Relaxed structures from a DFT study of an adatom of Au on free-standing monolayer 1T-HfS2

They can include metastable forms and reference structures, such as a clean host or a free molecule. Learned potentials proposed many of the starting structures, and made any amorphous part.

A slab (AuHf36S72, charge -1), relaxed in HSE06:
109
Lattice="21.8967 0 0 -10.9484 18.9631 0 0 0 19" pbc="T T F"
S 7.299 4.209 7.046
S 5.471 7.376 7.041
S 9.128 7.376 7.041
S -3.649 10.532 7.034
S -0.001 10.537 7.037
S 3.651 10.548 7.05
S 10.948 10.549 7.049
S 14.6 10.537 7.036
S -5.478 13.701 7.035
S -1.821 13.701 7.035
S -3.649 16.858 7.043
S 1.783 1.04 7.142
S 5.463 1.049 7.06
S 9.135 1.049 7.06
S 12.816 1.039 7.141
S -0.034 4.184 7.141
S 3.621 4.197 7.077
S 10.977 4.197 7.076
S 14.633 4.184 7.139
S -1.833 7.358 7.07
S 1.815 7.366 7.053
S 12.784 7.367 7.052
S 16.432 7.358 7.069
S 7.299 10.569 7.068
S 1.834 13.714 7.068
S 5.483 13.743 7.134
S 9.116 13.743 7.134
S 12.764 13.714 7.068
S -7.316 16.859 7.074
S 0.018 16.859 7.073
S 3.676 16.874 7.15
S 18.248 4.183 7.152
S 10.923 16.874 7.15
S 16.566 0.972 7.437
S 19.929 0.972 7.438
S 7.299 17.024 7.434
Hf 7.299 0.002 8.482
Hf 5.469 3.158 8.483
Hf 9.129 3.158 8.483
Hf -0.01 6.315 8.513
Hf 3.644 6.319 8.479
Hf 7.299 6.322 8.469
Hf 10.954 6.319 8.477
Hf 14.609 6.314 8.511
Hf 18.248 6.311 8.538
Hf -5.474 9.48 8.475
Hf -1.824 9.48 8.476
Hf 1.826 9.482 8.472
Hf 5.474 9.489 8.474
Hf 9.124 9.489 8.473
Hf 12.773 9.482 8.471
Hf -7.301 12.644 8.476
Hf -3.649 12.643 8.461
Hf 0.003 12.644 8.476
Hf 3.651 12.656 8.507
Hf 10.947 12.656 8.508
Hf -5.476 15.805 8.481
Hf -1.822 15.805 8.48
Hf 1.835 15.809 8.538
Hf 12.763 15.809 8.538
Hf -7.311 18.959 8.518
Hf 0.012 18.959 8.517
Hf 16.44 3.149 8.643
Hf 20.055 3.149 8.644
Hf 1.807 3.151 8.566
Hf 12.792 3.151 8.565
Hf 7.299 12.664 8.556
Hf 5.477 15.825 8.639
Hf 9.122 15.824 8.64
Hf 3.668 18.955 8.644
Hf 10.929 18.955 8.644
Hf 18.247 0.001 9.274
S 7.299 2.108 9.916
S 1.839 5.296 9.948
S 5.48 5.273 9.909
S 9.119 5.273 9.909
S 12.76 5.296 9.947
S 3.65 8.431 9.908
S 7.299 8.425 9.904
S 10.949 8.431 9.907
S -3.649 8.462 9.925
S 0.002 8.451 9.917
S 14.596 8.451 9.916
S -5.468 11.593 9.902
S -1.83 11.593 9.902
S 1.809 11.578 9.915
S 5.459 11.565 9.941
S 9.139 11.565 9.941
S 12.79 11.577 9.915
S -7.272 14.733 9.927
S -3.649 14.741 9.905
S -0.026 14.733 9.926
S -5.455 17.9 9.924
S -1.843 17.9 9.924
S 3.679 2.107 9.952
S 10.92 2.107 9.951
S -1.81 5.345 10
S 16.409 5.345 10
S 3.592 14.699 9.997
S 11.006 14.699 9.997
S -9.052 17.884 10.002
S 1.753 17.884 10.002
S 0.047 2.135 10.065
S 14.551 2.135 10.064
S 7.299 14.694 10.058
S 18.247 2.393 10.217
S 5.228 17.766 10.215
S 9.37 17.766 10.215
Au 7.299 18.959 11.966

A slab (AuHf36S72, charge -1), relaxed in HSE06:
109
Lattice="21.8967 0 0 -10.9484 18.9631 0 0 0 19" pbc="T T F"
S 9.125 7.374 7.641
S 5.44 1.025 7.743
S 9.125 1.03 7.701
S 12.81 1.025 7.744
S 3.625 4.199 7.731
S 7.291 4.197 7.671
S 10.959 4.196 7.671
S 14.625 4.198 7.731
S 1.784 7.357 7.744
S 5.456 7.374 7.672
S 12.794 7.374 7.67
S 16.467 7.357 7.742
S -3.636 10.53 7.735
S -0.01 10.531 7.736
S 3.631 10.546 7.702
S 14.619 10.546 7.698
S 7.29 10.552 7.671
S 10.959 10.551 7.669
S -5.47 13.708 7.734
S -1.823 13.695 7.73
S 1.824 13.707 7.737
S 5.469 13.74 7.744
S 9.124 13.725 7.73
S 12.781 13.741 7.741
S -3.657 16.848 7.736
S 0.011 16.848 7.737
S -1.823 7.344 7.806
S -7.323 16.871 7.805
S 3.676 16.87 7.807
S 1.749 1.008 7.901
S 16.502 1.007 7.903
S -0.077 4.17 7.902
S 18.327 4.169 7.902
S 7.299 16.947 7.903
S 10.951 16.946 7.901
S 20.072 1.053 8.027
Hf 5.465 3.162 9.142
Hf 9.125 3.163 9.102
Hf 12.785 3.162 9.143
Hf 3.648 6.311 9.143
Hf 7.296 6.318 9.076
Hf 10.954 6.318 9.075
Hf 14.602 6.311 9.141
Hf 5.478 9.48 9.102
Hf 9.125 9.486 9.075
Hf 12.772 9.48 9.099
Hf 7.307 12.65 9.142
Hf 10.943 12.65 9.14
Hf 7.297 0.008 9.157
Hf 10.953 0.008 9.157
Hf 1.818 3.155 9.223
Hf 16.432 3.155 9.224
Hf -1.823 9.476 9.188
Hf 1.832 9.474 9.158
Hf 16.418 9.474 9.155
Hf -3.651 12.64 9.162
Hf 0.004 12.64 9.164
Hf 3.66 12.64 9.158
Hf 14.59 12.64 9.154
Hf -5.477 15.805 9.187
Hf -1.823 15.805 9.164
Hf 1.83 15.805 9.189
Hf 9.125 15.812 9.223
Hf 3.648 0.006 9.258
Hf 14.601 0.006 9.26
Hf 0.006 6.315 9.259
Hf 18.244 6.316 9.259
Hf 5.483 15.801 9.259
Hf 12.768 15.801 9.258
Hf 0 0.001 9.482
Hf 18.25 0.001 9.485
Hf -1.823 3.158 9.483
S 9.125 5.279 10.517
S 7.311 8.422 10.517
S 10.94 8.422 10.516
S 3.722 2.123 10.638
S 7.32 2.12 10.565
S 10.929 2.12 10.565
S 14.527 2.123 10.639
S 1.876 5.321 10.638
S 5.502 5.282 10.558
S 12.748 5.283 10.557
S 16.373 5.322 10.638
S 3.672 8.439 10.565
S 14.578 8.439 10.563
S -3.662 8.466 10.632
S 0.014 8.465 10.634
S -5.477 11.586 10.587
S -1.824 11.6 10.604
S 1.829 11.586 10.59
S 5.477 11.564 10.565
S 9.126 11.557 10.556
S 12.774 11.564 10.562
S -7.271 14.718 10.631
S -3.639 14.743 10.604
S -0.009 14.743 10.605
S 3.625 14.719 10.634
S 7.279 14.678 10.638
S 10.972 14.677 10.637
S -5.434 17.901 10.633
S -1.824 17.913 10.59
S 1.787 17.902 10.634
S -1.823 5.343 10.781
S -9.057 17.871 10.78
S 5.409 17.871 10.781
S 0.302 2.279 10.947
S 17.946 2.282 10.948
S 9.126 17.562 10.947
Au 20.071 1.053 11.359

A slab (AuHf36S72, charge -2, net moment 1 μB), relaxed in r2SCAN+rVV10:
109
Lattice="21.7999 0 0 -10.8999 18.8793 0 0 0 19" pbc="T T F"
S 9.085 1.033 7.74
S 7.261 4.184 7.716
S 10.909 4.184 7.713
S 5.437 7.343 7.717
S 9.085 7.343 7.692
S 12.734 7.343 7.719
S 3.62 10.498 7.74
S 7.261 10.502 7.713
S 10.91 10.503 7.718
S 14.55 10.498 7.738
S 5.423 1.029 7.772
S 12.744 1.029 7.771
S 3.611 4.183 7.758
S 14.558 4.184 7.764
S -1.815 7.319 7.828
S 1.786 7.329 7.773
S 16.382 7.329 7.775
S -3.625 10.486 7.768
S -0.007 10.486 7.763
S -5.448 13.643 7.769
S -1.816 13.635 7.766
S 1.817 13.644 7.769
S 5.446 13.668 7.771
S 9.086 13.662 7.765
S 12.722 13.669 7.774
S -7.285 16.794 7.825
S -3.639 16.776 7.762
S 0.008 16.777 7.767
S 3.653 16.793 7.817
S 1.765 1.021 7.9
S 16.408 1.021 7.9
S -0.051 4.165 7.9
S 18.221 4.165 7.894
S 7.271 16.847 7.898
S 10.901 16.845 7.893
S 19.981 1.047 8.009
Hf 7.265 6.292 9.132
Hf 10.906 6.292 9.133
Hf 9.085 9.445 9.133
Hf 7.266 0.009 9.198
Hf 10.903 0.01 9.198
Hf 9.083 3.15 9.153
Hf 5.446 3.152 9.188
Hf 12.724 3.152 9.188
Hf 3.635 6.287 9.189
Hf 14.536 6.29 9.191
Hf -1.815 9.44 9.222
Hf 1.824 9.435 9.199
Hf 5.452 9.438 9.153
Hf 12.719 9.44 9.154
Hf 16.348 9.436 9.201
Hf -3.634 12.586 9.205
Hf 0.004 12.585 9.204
Hf 3.643 12.584 9.198
Hf 7.274 12.589 9.188
Hf 10.899 12.59 9.19
Hf 14.529 12.586 9.2
Hf -5.449 15.735 9.221
Hf -1.816 15.737 9.203
Hf 1.818 15.734 9.22
Hf 3.644 0.006 9.28
Hf 14.528 0.004 9.276
Hf 1.826 3.152 9.263
Hf 16.345 3.153 9.259
Hf -3.637 6.3 9.282
Hf 0.01 6.301 9.282
Hf -9.079 15.727 9.28
Hf 5.451 15.726 9.276
Hf 9.086 15.725 9.257
Hf -1.811 3.181 9.429
Hf -10.868 18.868 9.43
Hf 7.244 18.868 9.434
S 7.287 2.109 10.623
S 10.885 2.109 10.619
S 5.476 5.259 10.614
S 9.086 5.256 10.577
S 12.697 5.259 10.615
S 3.653 8.404 10.624
S 7.277 8.388 10.578
S 10.895 8.388 10.582
S 14.519 8.403 10.622
S -5.449 11.539 10.638
S 1.823 11.539 10.636
S 5.453 11.52 10.618
S 9.086 11.514 10.615
S 12.72 11.52 10.621
S -1.814 11.55 10.65
S -1.813 17.836 10.635
S 3.7 2.11 10.679
S 14.475 2.109 10.68
S 1.86 5.296 10.679
S 16.313 5.294 10.679
S -3.639 8.425 10.681
S 0.013 8.425 10.676
S 7.247 14.629 10.679
S 10.924 14.629 10.678
S -7.24 14.663 10.679
S -3.621 14.681 10.65
S -0.005 14.682 10.654
S 3.614 14.661 10.671
S -5.414 17.826 10.673
S 1.787 17.826 10.67
S -1.813 5.305 10.792
S -9.028 17.804 10.791
S 5.399 17.802 10.788
S 9.085 17.53 10.948
S 0.274 2.256 10.962
S 17.905 2.251 10.951
Au 19.992 1.055 11.308

A slab (AuHf36S72, charge +1), relaxed in HSE06:
109
Lattice="21.8967 0 0 -10.9484 18.9631 0 0 0 19" pbc="T T F"
S 9.122 1.073 7.42
S 12.775 1.073 7.42
S 7.294 4.228 7.449
S 10.949 4.233 7.441
S 14.603 4.228 7.449
S -1.824 7.37 7.439
S 1.825 7.37 7.439
S 5.476 7.377 7.446
S 16.422 7.377 7.446
S -3.655 10.536 7.429
S 0 10.533 7.417
S 3.655 10.536 7.429
S -5.488 13.706 7.449
S -1.83 13.698 7.409
S 1.83 13.698 7.408
S 5.489 13.706 7.448
S -3.663 16.866 7.428
S 0 16.866 7.402
S 3.663 16.866 7.427
S 1.812 1.039 7.515
S 20.085 1.038 7.515
S 5.478 1.079 7.452
S 16.419 1.079 7.452
S 0 4.201 7.478
S 3.644 4.21 7.466
S 18.254 4.21 7.466
S 9.126 7.389 7.458
S 12.772 7.389 7.458
S 7.307 10.54 7.461
S 14.591 10.54 7.461
S 10.949 10.551 7.485
S 9.135 13.693 7.501
S 12.762 13.693 7.501
S -7.336 16.88 7.517
S 7.336 16.88 7.517
S 10.949 16.874 7.584
Hf 10.949 0.009 8.838
Hf 0 12.646 8.839
Hf -1.817 15.804 8.834
Hf 1.818 15.804 8.834
Hf 7.333 0.007 8.869
Hf 14.564 0.007 8.868
Hf 0 0.053 8.899
Hf 3.732 0.052 8.897
Hf 18.165 0.052 8.897
Hf -1.84 3.199 8.92
Hf 1.84 3.199 8.921
Hf 5.497 3.196 8.906
Hf 9.131 3.174 8.872
Hf 12.766 3.174 8.872
Hf 16.401 3.196 8.905
Hf -3.652 6.341 8.878
Hf 0 6.339 8.877
Hf 3.652 6.341 8.878
Hf 7.305 6.334 8.886
Hf 10.949 6.328 8.89
Hf 14.592 6.334 8.886
Hf -5.468 9.485 8.875
Hf -1.822 9.491 8.857
Hf 1.822 9.491 8.857
Hf 5.468 9.485 8.875
Hf 9.119 9.476 8.907
Hf 12.778 9.476 8.907
Hf -7.277 12.627 8.904
Hf -3.64 12.645 8.854
Hf 3.641 12.645 8.853
Hf 7.278 12.627 8.904
Hf 9.1 15.742 8.933
Hf 12.798 15.742 8.933
Hf -5.452 15.804 8.888
Hf 5.453 15.804 8.887
Hf 10.949 12.604 8.954
S 3.668 2.129 10.343
S 7.315 2.112 10.309
S 10.949 2.104 10.293
S 14.582 2.111 10.309
S 18.229 2.129 10.342
S -1.824 5.29 10.33
S 1.825 5.29 10.33
S 5.474 5.288 10.325
S 9.124 5.271 10.315
S 12.773 5.271 10.315
S 16.423 5.287 10.325
S -3.639 8.439 10.306
S 0 8.443 10.299
S 3.64 8.44 10.306
S 7.287 8.433 10.324
S 10.949 8.427 10.333
S 14.61 8.433 10.324
S -5.449 11.589 10.314
S -1.817 11.599 10.285
S 1.817 11.599 10.284
S 5.449 11.589 10.314
S -7.262 14.731 10.347
S 7.262 14.731 10.346
S -3.628 14.753 10.294
S 0 14.755 10.27
S 3.628 14.753 10.293
S -5.426 17.921 10.316
S -1.808 17.908 10.282
S 1.808 17.908 10.282
S 5.426 17.921 10.316
S 0 2.13 10.361
S 9.106 11.581 10.353
S 12.791 11.581 10.353
S 10.948 14.743 10.382
S -8.923 17.87 10.452
S 8.923 17.87 10.452
Au 10.948 18.06 11.598

A slab (AuHf36S72, net moment 1 μB), relaxed in HSE06:
109
Lattice="21.8967 0 0 -10.9484 18.9631 0 0 0 19" pbc="T T F"
S 12.77 7.366 7.249
S 16.422 7.363 7.249
S -3.65 10.53 7.232
S 0.001 10.532 7.24
S 10.942 10.532 7.244
S 14.595 10.53 7.232
S -5.476 13.695 7.23
S -1.822 13.696 7.235
S 12.766 13.699 7.242
S -7.307 16.858 7.247
S -3.649 16.857 7.24
S 1.812 1.055 7.284
S 5.47 1.054 7.254
S 9.127 1.053 7.256
S 12.786 1.05 7.289
S -0.004 4.202 7.285
S 3.635 4.204 7.271
S 7.296 4.21 7.257
S 10.957 4.203 7.268
S 14.599 4.201 7.284
S 18.243 4.191 7.286
S -1.828 7.363 7.252
S 1.823 7.368 7.254
S 5.471 7.37 7.255
S 9.12 7.369 7.253
S 3.651 10.535 7.252
S 7.295 10.543 7.261
S 1.829 13.7 7.254
S 5.478 13.707 7.282
S 9.114 13.702 7.275
S 0.008 16.857 7.256
S 3.663 16.864 7.29
S 10.928 16.864 7.279
S 16.488 1.015 7.406
S 20.001 1.013 7.403
S 7.298 16.933 7.401
Hf 0.014 0.001 8.723
Hf 14.586 0 8.74
Hf -1.814 3.171 8.726
Hf 1.825 3.159 8.734
Hf 5.473 3.158 8.691
Hf 9.12 3.158 8.691
Hf 12.767 3.159 8.729
Hf 16.404 3.17 8.731
Hf -0.004 6.325 8.694
Hf 3.648 6.319 8.691
Hf 7.297 6.318 8.689
Hf 10.946 6.319 8.687
Hf 14.597 6.325 8.692
Hf 18.245 6.318 8.695
Hf -5.476 9.48 8.667
Hf -1.827 9.481 8.67
Hf 1.824 9.48 8.678
Hf 5.471 9.478 8.686
Hf 9.122 9.478 8.682
Hf 12.771 9.479 8.67
Hf -7.299 12.639 8.663
Hf -3.651 12.64 8.662
Hf -0.002 12.64 8.673
Hf 3.643 12.64 8.692
Hf 7.295 12.635 8.719
Hf 10.953 12.637 8.683
Hf -5.475 15.799 8.667
Hf -1.827 15.799 8.674
Hf 1.824 15.801 8.7
Hf 5.469 15.79 8.735
Hf 9.124 15.78 8.723
Hf 12.771 15.799 8.688
Hf -7.296 18.955 8.691
Hf -3.651 18.961 8.68
Hf -0.004 18.957 8.697
Hf 7.295 18.958 8.977
S 3.66 2.097 10.136
S 7.297 2.1 10.122
S 10.933 2.101 10.137
S -1.822 5.297 10.143
S 1.824 5.279 10.137
S 5.474 5.266 10.124
S 9.121 5.267 10.122
S 12.768 5.28 10.133
S 16.413 5.299 10.143
S -3.653 8.439 10.109
S -0.005 8.438 10.115
S 3.645 8.429 10.119
S 7.298 8.426 10.119
S 10.95 8.43 10.114
S 14.597 8.439 10.109
S -5.474 11.588 10.097
S -1.831 11.588 10.101
S 1.814 11.584 10.114
S 5.464 11.578 10.13
S 9.133 11.578 10.125
S 12.782 11.583 10.105
S -7.292 14.739 10.104
S -3.653 14.742 10.101
S -0.012 14.74 10.114
S 3.626 14.727 10.145
S 10.972 14.723 10.134
S -9.096 17.894 10.138
S -5.469 17.898 10.113
S -1.835 17.899 10.117
S 1.795 17.896 10.149
S 0.009 2.109 10.173
S 14.58 2.115 10.176
S 7.3 14.726 10.168
S 5.36 17.84 10.248
S 18.243 2.269 10.256
S 9.261 17.821 10.25
Au 18.461 0.143 11.77

A slab (AuHf36S72, net moment 1 μB), relaxed in HSE06:
109
Lattice="21.8967 0 0 -10.9484 18.9631 0 0 0 19" pbc="T T F"
S 3.649 10.511 7.649
S 10.945 10.515 7.645
S 1.823 13.7 7.647
S 5.473 13.659 7.639
S 9.121 13.651 7.644
S 7.315 16.736 7.577
S 5.46 1.059 7.74
S 9.136 1.058 7.725
S 7.297 4.192 7.726
S 10.977 4.191 7.749
S 5.466 7.339 7.7
S 9.127 7.341 7.695
S -1.831 7.355 7.742
S 1.82 7.351 7.724
S 12.772 7.355 7.702
S 16.436 7.358 7.729
S -3.646 10.539 7.664
S -0.002 10.529 7.665
S 7.297 10.499 7.654
S 14.598 10.535 7.658
S -5.475 13.719 7.656
S -1.826 13.715 7.654
S 12.767 13.71 7.66
S -7.313 16.889 7.701
S -3.652 16.88 7.689
S 0.005 16.884 7.679
S 3.656 16.885 7.7
S 1.792 1.076 7.8
S 12.815 1.07 7.765
S 3.62 4.194 7.768
S 14.648 4.198 7.829
S 10.923 16.905 7.756
S 16.482 1.137 7.895
S -0.085 4.177 7.904
S 20.035 1.146 7.963
S 18.272 4.158 7.958
Hf 7.269 18.705 8.947
Hf 7.303 0.001 9.149
Hf 7.3 6.312 9.143
Hf -5.475 9.505 9.105
Hf -1.821 9.503 9.12
Hf 1.818 9.476 9.11
Hf 5.472 9.459 9.102
Hf 9.124 9.46 9.103
Hf 12.773 9.479 9.098
Hf -7.293 12.649 9.078
Hf -0.006 12.647 9.081
Hf 3.629 12.603 9.07
Hf 7.286 12.583 9.094
Hf 10.971 12.597 9.088
Hf -3.649 12.654 9.085
Hf 5.424 15.701 9.099
Hf 9.148 15.655 9.097
Hf -9.116 15.795 9.118
Hf -5.475 15.81 9.113
Hf -1.826 15.808 9.107
Hf 1.814 15.797 9.088
Hf 0.033 0.011 9.238
Hf 3.657 0.004 9.191
Hf 10.955 0.002 9.157
Hf 5.476 3.157 9.183
Hf 9.126 3.157 9.167
Hf 12.768 3.166 9.231
Hf 0.003 6.337 9.201
Hf 3.653 6.325 9.168
Hf 10.946 6.318 9.152
Hf -3.649 6.376 9.216
Hf 14.583 6.357 9.175
Hf 3.648 18.951 9.21
Hf 1.831 3.191 9.255
Hf 16.388 3.251 9.394
Hf -1.851 3.22 9.528
S -5.476 11.616 10.526
S -1.825 11.62 10.53
S 1.821 11.603 10.523
S 5.461 11.576 10.524
S 9.126 11.573 10.523
S 12.783 11.593 10.525
S -7.298 14.737 10.538
S 0.003 14.744 10.527
S 3.641 14.716 10.539
S 7.289 14.69 10.52
S -3.648 14.75 10.538
S 5.518 17.819 10.541
S 3.673 2.098 10.646
S 7.307 2.096 10.6
S 10.938 2.09 10.625
S 1.844 5.307 10.649
S 5.483 5.275 10.596
S 9.123 5.271 10.588
S 12.761 5.297 10.62
S 7.299 8.433 10.555
S 10.951 8.444 10.551
S -3.655 8.506 10.586
S 0.008 8.494 10.582
S 3.65 8.45 10.561
S 14.59 8.485 10.568
S 10.95 14.699 10.553
S -9.105 17.869 10.62
S -5.462 17.891 10.585
S -1.819 17.894 10.571
S 1.827 17.869 10.588
S 14.568 2.067 10.695
S -1.796 5.449 10.731
S 16.382 5.419 10.69
S 9.166 17.727 10.657
S 0.069 2.08 10.761
S 18.156 2.775 11.236
Au 19.015 0.686 11.423

A slab (AuHf36S72, charge -1), relaxed in HSE06:
109
Lattice="21.8967 0 0 -10.9484 18.9631 0 0 0 19" pbc="T T F"
S 9.111 1.046 7.049
S 12.787 1.046 7.05
S 10.949 4.207 7.037
S 5.464 7.364 7.049
S 9.12 7.376 7.038
S 12.778 7.376 7.038
S -3.649 10.533 7.032
S 0 10.527 7.027
S 3.65 10.533 7.032
S -1.83 13.696 7.027
S 1.83 13.696 7.027
S 0 16.853 7.032
S 5.428 1.035 7.139
S 16.469 1.035 7.14
S 3.613 4.179 7.139
S 7.269 4.194 7.07
S 14.628 4.194 7.071
S 18.284 4.179 7.14
S -1.816 7.353 7.067
S 1.816 7.353 7.066
S 16.434 7.364 7.05
S 7.302 10.548 7.051
S 14.595 10.548 7.051
S 10.949 10.57 7.073
S -5.486 13.711 7.068
S 5.487 13.711 7.068
S 9.134 13.742 7.143
S 12.763 13.742 7.143
S -3.67 16.855 7.067
S 3.671 16.855 7.068
S 0 4.178 7.155
S -7.329 16.87 7.155
S 7.329 16.87 7.156
S 1.679 0.968 7.444
S 20.218 0.968 7.445
S 10.948 17.022 7.446
Hf 10.949 -0.002 8.468
Hf 9.119 3.155 8.473
Hf 12.779 3.155 8.474
Hf -3.639 6.312 8.51
Hf 0 6.308 8.536
Hf 3.64 6.312 8.509
Hf 7.294 6.316 8.473
Hf 10.949 6.319 8.463
Hf 14.603 6.316 8.474
Hf -5.475 9.479 8.469
Hf -1.825 9.477 8.47
Hf 1.825 9.477 8.47
Hf 5.475 9.479 8.468
Hf 9.124 9.486 8.475
Hf 12.773 9.486 8.476
Hf -3.652 12.641 8.471
Hf 0 12.64 8.452
Hf 3.652 12.641 8.47
Hf -7.3 12.653 8.512
Hf 7.3 12.653 8.512
Hf -5.484 15.806 8.537
Hf -1.827 15.802 8.47
Hf 1.827 15.802 8.47
Hf 5.484 15.806 8.538
Hf -3.661 18.955 8.51
Hf 3.662 18.955 8.511
Hf -1.808 3.147 8.648
Hf 1.809 3.147 8.648
Hf 5.456 3.148 8.56
Hf 16.441 3.148 8.562
Hf 10.949 12.663 8.566
Hf -7.318 18.953 8.647
Hf 7.319 18.953 8.648
Hf -9.125 15.822 8.651
Hf 9.125 15.822 8.651
Hf 0 -0.001 9.28
S 7.33 2.104 9.944
S 10.948 2.103 9.905
S 14.567 2.103 9.945
S 5.489 5.292 9.943
S 9.129 5.268 9.902
S 12.768 5.268 9.903
S 16.408 5.293 9.944
S -3.65 8.449 9.913
S 3.651 8.448 9.913
S 7.298 8.426 9.905
S 10.948 8.419 9.904
S 14.6 8.426 9.906
S 0 8.46 9.92
S -5.454 11.574 9.914
S -1.817 11.59 9.895
S 1.818 11.59 9.895
S 5.455 11.573 9.914
S 9.107 11.56 9.947
S 12.79 11.56 9.947
S -3.619 14.73 9.921
S 0 14.738 9.895
S 3.62 14.73 9.921
S -1.804 17.897 9.913
S 1.804 17.897 9.913
S -1.839 5.344 10
S 1.84 5.344 9.999
S -7.237 14.695 10.002
S 7.238 14.695 10.002
S -5.399 17.881 10
S 5.399 17.881 10.001
S 3.699 2.134 10.065
S 18.198 2.134 10.066
S 10.949 14.692 10.069
S 0 2.392 10.222
S -8.875 17.766 10.223
S 8.876 17.766 10.223
Au 10.949 18.954 11.973

A slab (AuHf36S72, charge +1), relaxed in rev-vdW-DF2:
109
Lattice="21.7761 0 0 -10.888 18.8586 0 0 0 19" pbc="T T F"
S -5.442 13.645 7.648
S -1.814 13.64 7.65
S 1.812 13.623 7.645
S 5.442 13.582 7.637
S 9.07 13.576 7.642
S 7.275 16.635 7.59
S 9.087 1.056 7.734
S 7.257 4.168 7.744
S 1.808 7.305 7.738
S 5.435 7.293 7.712
S 9.076 7.295 7.705
S 12.7 7.313 7.708
S 16.35 7.311 7.74
S 3.629 10.447 7.658
S 7.256 10.436 7.659
S -3.621 10.476 7.666
S -0.004 10.465 7.668
S 10.881 10.454 7.652
S 14.518 10.472 7.654
S 12.696 13.635 7.656
S -7.269 16.804 7.706
S -3.63 16.791 7.688
S 0.003 16.795 7.684
S 3.635 16.796 7.704
S 1.784 1.076 7.815
S 5.43 1.057 7.75
S 12.747 1.069 7.78
S 3.598 4.168 7.786
S 10.919 4.164 7.765
S -1.822 7.306 7.758
S 10.861 16.818 7.759
S 16.394 1.144 7.909
S 14.563 4.179 7.857
S 19.925 1.165 7.987
S -0.1 4.142 7.956
S 18.188 4.12 7.997
Hf 7.231 18.599 8.953
Hf -1.808 9.449 9.144
Hf 1.799 9.414 9.132
Hf 5.439 9.401 9.124
Hf 9.071 9.402 9.124
Hf 12.708 9.422 9.112
Hf -5.44 9.456 9.118
Hf 3.6 12.52 9.082
Hf 7.242 12.506 9.112
Hf 10.918 12.514 9.101
Hf -7.247 12.58 9.08
Hf -3.627 12.582 9.093
Hf -0.008 12.576 9.092
Hf 5.383 15.602 9.115
Hf 9.106 15.558 9.111
Hf -9.054 15.712 9.126
Hf -5.438 15.721 9.123
Hf -1.819 15.718 9.122
Hf 1.797 15.709 9.098
Hf 3.642 0.007 9.219
Hf 7.263 0.001 9.172
Hf 10.89 0 9.177
Hf 5.446 3.14 9.217
Hf 9.071 3.141 9.198
Hf -3.627 6.344 9.249
Hf 0 6.293 9.233
Hf 3.633 6.291 9.204
Hf 7.259 6.273 9.174
Hf 10.881 6.283 9.184
Hf 14.501 6.329 9.203
Hf 3.623 18.845 9.244
Hf 0.036 0.015 9.258
Hf 12.686 3.147 9.27
Hf 1.823 3.178 9.29
Hf 16.288 3.241 9.417
Hf 19.922 3.188 9.625
S 7.249 14.612 10.546
S 7.269 2.081 10.645
S 5.455 5.247 10.645
S 9.072 5.243 10.634
S 3.63 8.408 10.603
S 7.259 8.39 10.589
S 10.892 8.402 10.587
S 14.51 8.45 10.599
S -3.638 8.467 10.626
S 0.007 8.455 10.622
S 1.811 11.543 10.556
S 5.429 11.513 10.556
S 9.077 11.511 10.553
S 12.714 11.533 10.553
S -5.446 11.556 10.551
S -1.817 11.559 10.561
S 3.615 14.633 10.559
S 10.896 14.619 10.565
S -7.255 14.655 10.563
S -3.628 14.667 10.562
S 0.003 14.662 10.556
S 5.493 17.717 10.57
S -5.428 17.786 10.62
S -1.808 17.791 10.605
S 1.813 17.764 10.625
S 3.659 2.082 10.689
S 10.875 2.073 10.666
S 14.489 2.051 10.741
S 1.836 5.279 10.7
S 12.69 5.271 10.663
S 16.284 5.401 10.736
S 9.111 17.628 10.688
S -9.052 17.763 10.654
S 0.088 2.057 10.821
S -1.784 5.437 10.794
S 18.019 2.825 11.329
Au 18.898 0.73 11.41
